Relaxed structures: FrZnAs

Superlattices of FrZnAs and FrCdAs were built with (0001) interfaces. Each has n planes of Zn and then n of Cd, and n was varied. Indices refer to the conventional cell of the ordered crystal (P-6m2). Each stands free: its atoms and lattice relaxed, so the two kinds of layer share one in-plane lattice. The two pure crystals are given unstrained, in the same structure.

FrZnAs (P-6m2), relaxed in PBEsol (our DFT code):
{"group": "P-6m2", "cell": {"a": 4.236, "c": 5.91}, "sites": [["As", "1d", "1/3", "2/3", 0.5], ["Fr", "1e", "2/3", "1/3", 0], ["Zn", "1b", 0, 0, 0.5]]}

FrZnAs (P-6m2), relaxed in vdW-DF-cx (VASP):
{"group": "P-6m2", "cell": {"a": 4.263, "c": 5.898}, "sites": [["As", "1d", "1/3", "2/3", 0.5], ["Fr", "1e", "2/3", "1/3", 0], ["Zn", "1b", 0, 0, 0.5]]}

FrZnAs (P-6m2), relaxed in r2SCAN+SOC (our DFT code):
{"group": "P-6m2", "cell": {"a": 4.261, "c": 6.042}, "sites": [["As", "1d", "1/3", "2/3", 0.5], ["Fr", "1e", "2/3", "1/3", 0], ["Zn", "1b", 0, 0, 0.5]]}

FrZnAs (P-6m2), relaxed in r2SCAN-L (VASP):
{"group": "P-6m2", "cell": {"a": 4.278, "c": 5.999}, "sites": [["As", "1d", "1/3", "2/3", 0.5], ["Fr", "1e", "2/3", "1/3", 0], ["Zn", "1b", 0, 0, 0.5]]}

FrZnAs (P-6m2), relaxed in HSE12s (our DFT code):
{"group": "P-6m2", "cell": {"a": 4.297, "c": 6.04}, "sites": [["As", "1d", "1/3", "2/3", 0.5], ["Fr", "1e", "2/3", "1/3", 0], ["Zn", "1b", 0, 0, 0.5]]}

Fr2ZnCdAs2 (P-6m2), 1 + 1 superlattice, relaxed in PBEsol (our DFT code):
{"group": "P-6m2", "cell": {"a": 4.408, "c": 11.76}, "sites": [["As", "1c", "1/3", "2/3", 0], ["As", "1d", "1/3", "2/3", 0.5], ["Cd", "1a", 0, 0, 0], ["Fr", "2i", "2/3", "1/3", 0.2539], ["Zn", "1b", 0, 0, 0.5]]}

Fr2ZnCdAs2 (P-6m2), 1 + 1 superlattice, relaxed in vdW-DF-cx (VASP):
{"group": "P-6m2", "cell": {"a": 4.439, "c": 11.719}, "sites": [["As", "1c", "1/3", "2/3", 0], ["As", "1d", "1/3", "2/3", 0.5], ["Cd", "1a", 0, 0, 0], ["Fr", "2i", "2/3", "1/3", 0.254], ["Zn", "1b", 0, 0, 0.5]]}

Fr2ZnCdAs2 (P-6m2), 1 + 1 superlattice, relaxed in r2SCAN+SOC (our DFT code):
{"group": "P-6m2", "cell": {"a": 4.44, "c": 12.017}, "sites": [["As", "1c", "1/3", "2/3", 0], ["As", "1d", "1/3", "2/3", 0.5], ["Cd", "1a", 0, 0, 0], ["Fr", "2i", "2/3", "1/3", 0.2531], ["Zn", "1b", 0, 0, 0.5]]}

Fr2ZnCdAs2 (P-6m2), 1 + 1 superlattice, relaxed in r2SCAN-L (VASP):
{"group": "P-6m2", "cell": {"a": 4.468, "c": 11.935}, "sites": [["As", "1c", "1/3", "2/3", 0], ["As", "1d", "1/3", "2/3", 0.5], ["Cd", "1a", 0, 0, 0], ["Fr", "2i", "2/3", "1/3", 0.2539], ["Zn", "1b", 0, 0, 0.5]]}

Fr2ZnCdAs2 (P-6m2), 1 + 1 superlattice, relaxed in HSE06 (our DFT code):
{"group": "P-6m2", "cell": {"a": 4.459, "c": 12.05}, "sites": [["As", "1c", "1/3", "2/3", 0], ["As", "1d", "1/3", "2/3", 0.5], ["Cd", "1a", 0, 0, 0], ["Fr", "2i", "2/3", "1/3", 0.2526], ["Zn", "1b", 0, 0, 0.5]]}

Fr2ZnCdAs2 (P-6m2), 1 + 1 superlattice, relaxed in HSE12s (our DFT code):
{"group": "P-6m2", "cell": {"a": 4.46, "c": 12.043}, "sites": [["As", "1c", "1/3", "2/3", 0], ["As", "1d", "1/3", "2/3", 0.5], ["Cd", "1a", 0, 0, 0], ["Fr", "2i", "2/3", "1/3", 0.2523], ["Zn", "1b", 0, 0, 0.5]]}

Fr2ZnCdAs2 (P-6m2), 2 + 2 superlattice, relaxed in r2SCAN (our DFT code):
{"group": "P-6m2", "cell": {"a": 4.441, "c": 24.087}, "sites": [["As", "2h", "1/3", "2/3", 0.1258], ["As", "2h", "1/3", "2/3", 0.376], ["Cd", "2g", 0, 0, 0.1264], ["Fr", "1e", "2/3", "1/3", 0], ["Fr", "1f", "2/3", "1/3", 0.5], ["Fr", "2i", "2/3", "1/3", 0.253], ["Zn", "2g", 0, 0, 0.3762]]}

Fr2ZnCdAs2 (P-6m2), 2 + 2 superlattice, relaxed in PBEsol (our DFT code):
{"group": "P-6m2", "cell": {"a": 4.408, "c": 23.511}, "sites": [["As", "2h", "1/3", "2/3", 0.126], ["As", "2h", "1/3", "2/3", 0.3762], ["Cd", "2g", 0, 0, 0.1266], ["Fr", "1e", "2/3", "1/3", 0], ["Fr", "1f", "2/3", "1/3", 0.5], ["Fr", "2i", "2/3", "1/3", 0.2535], ["Zn", "2g", 0, 0, 0.3764]]}

Fr2ZnCdAs2 (P-6m2), 2 + 2 superlattice, relaxed in HSE06 (our DFT code):
{"group": "P-6m2", "cell": {"a": 4.459, "c": 24.098}, "sites": [["As", "2h", "1/3", "2/3", 0.1259], ["As", "2h", "1/3", "2/3", 0.376], ["Cd", "2g", 0, 0, 0.1262], ["Fr", "1e", "2/3", "1/3", 0], ["Fr", "1f", "2/3", "1/3", 0.5], ["Fr", "2i", "2/3", "1/3", 0.2526], ["Zn", "2g", 0, 0, 0.3761]]}

FrCdAs (P-6m2), relaxed in PBEsol (our DFT code):
{"group": "P-6m2", "cell": {"a": 4.541, "c": 5.863}, "sites": [["As", "1d", "1/3", "2/3", 0.5], ["Cd", "1b", 0, 0, 0.5], ["Fr", "1e", "2/3", "1/3", 0]]}

FrCdAs (P-6m2), relaxed in r2SCAN+SOC (our DFT code):
{"group": "P-6m2", "cell": {"a": 4.58, "c": 5.983}, "sites": [["As", "1d", "1/3", "2/3", 0.5], ["Cd", "1b", 0, 0, 0.5], ["Fr", "1e", "2/3", "1/3", 0]]}

FrCdAs (P-6m2), relaxed in r2SCAN-L (VASP):
{"group": "P-6m2", "cell": {"a": 4.611, "c": 5.947}, "sites": [["As", "1d", "1/3", "2/3", 0.5], ["Cd", "1b", 0, 0, 0.5], ["Fr", "1e", "2/3", "1/3", 0]]}

FrCdAs (P-6m2), relaxed in HSE06 (our DFT code):
{"group": "P-6m2", "cell": {"a": 4.59, "c": 6.014}, "sites": [["As", "1d", "1/3", "2/3", 0.5], ["Cd", "1b", 0, 0, 0.5], ["Fr", "1e", "2/3", "1/3", 0]]}
